Relaxed structures: KTlC2O6

In KTlC2O6, every Tl atom was replaced by Sc, Ga or In. Each began in the structure of KTlC2O6, and the atoms and the lattice relaxed within its symmetry.

KTlC2O6 (R-3), relaxed in r2SCAN (VASP):
{"group": "R-3", "cell": {"a": 5.041, "c": 18.938}, "sites": [["C", "6c", 0, 0, 0.2328], ["K", "3a", 0, 0, 0], ["O", "18f", 0.0106, 0.7494, 0.2344], ["Tl", "3b", 0, 0, 0.5]]}

KTlC2O6 (R-3), relaxed in PBEsol (VASP):
{"group": "R-3", "cell": {"a": 5.047, "c": 18.892}, "sites": [["C", "6c", 0, 0, 0.2325], ["K", "3a", 0, 0, 0], ["O", "18f", 0.0079, 0.7476, 0.2342], ["Tl", "3b", 0, 0, 0.5]]}

KScC2O6 (R-3), relaxed in PBEsol (VASP):
{"group": "R-3", "cell": {"a": 5.04, "c": 17.44}, "sites": [["C", "6c", 0, 0, 0.2346], ["K", "3a", 0, 0, 0], ["O", "18f", 0.0488, 0.4548, 0.9025], ["Sc", "3b", 0, 0, 0.5]]}

KGaC2O6 (R-3), relaxed in PBEsol (VASP):
{"group": "R-3", "cell": {"a": 4.762, "c": 18.202}, "sites": [["C", "6c", 0, 0, 0.2268], ["Ga", "3b", 0, 0, 0.5], ["K", "3a", 0, 0, 0], ["O", "18f", 0.042, 0.6212, 0.8958]]}

KInC2O6 (R-3), relaxed in PBEsol (VASP):
{"group": "R-3", "cell": {"a": 4.972, "c": 18.512}, "sites": [["C", "6c", 0, 0, 0.2315], ["In", "3b", 0, 0, 0.5], ["K", "3a", 0, 0, 0], ["O", "18f", 0.029, 0.7555, 0.2332]]}

KScC2O6 (R-3), held on the lattice of KTlC2O6, relaxed in r2SCAN (VASP):
{"group": "R-3", "cell": {"a": 5.041, "c": 18.937}, "sites": [["C", "6c", 0, 0, 0.2305], ["K", "3a", 0, 0, 0], ["O", "18f", 0.0508, 0.4504, 0.8984], ["Sc", "3b", 0, 0, 0.5]]}

KScC2O6 (R-3), held on the lattice of KTlC2O6, relaxed in PBEsol (VASP):
{"group": "R-3", "cell": {"a": 5.047, "c": 18.893}, "sites": [["C", "6c", 0, 0, 0.23], ["K", "3a", 0, 0, 0], ["O", "18f", 0.0496, 0.5978, 0.898], ["Sc", "3b", 0, 0, 0.5]]}
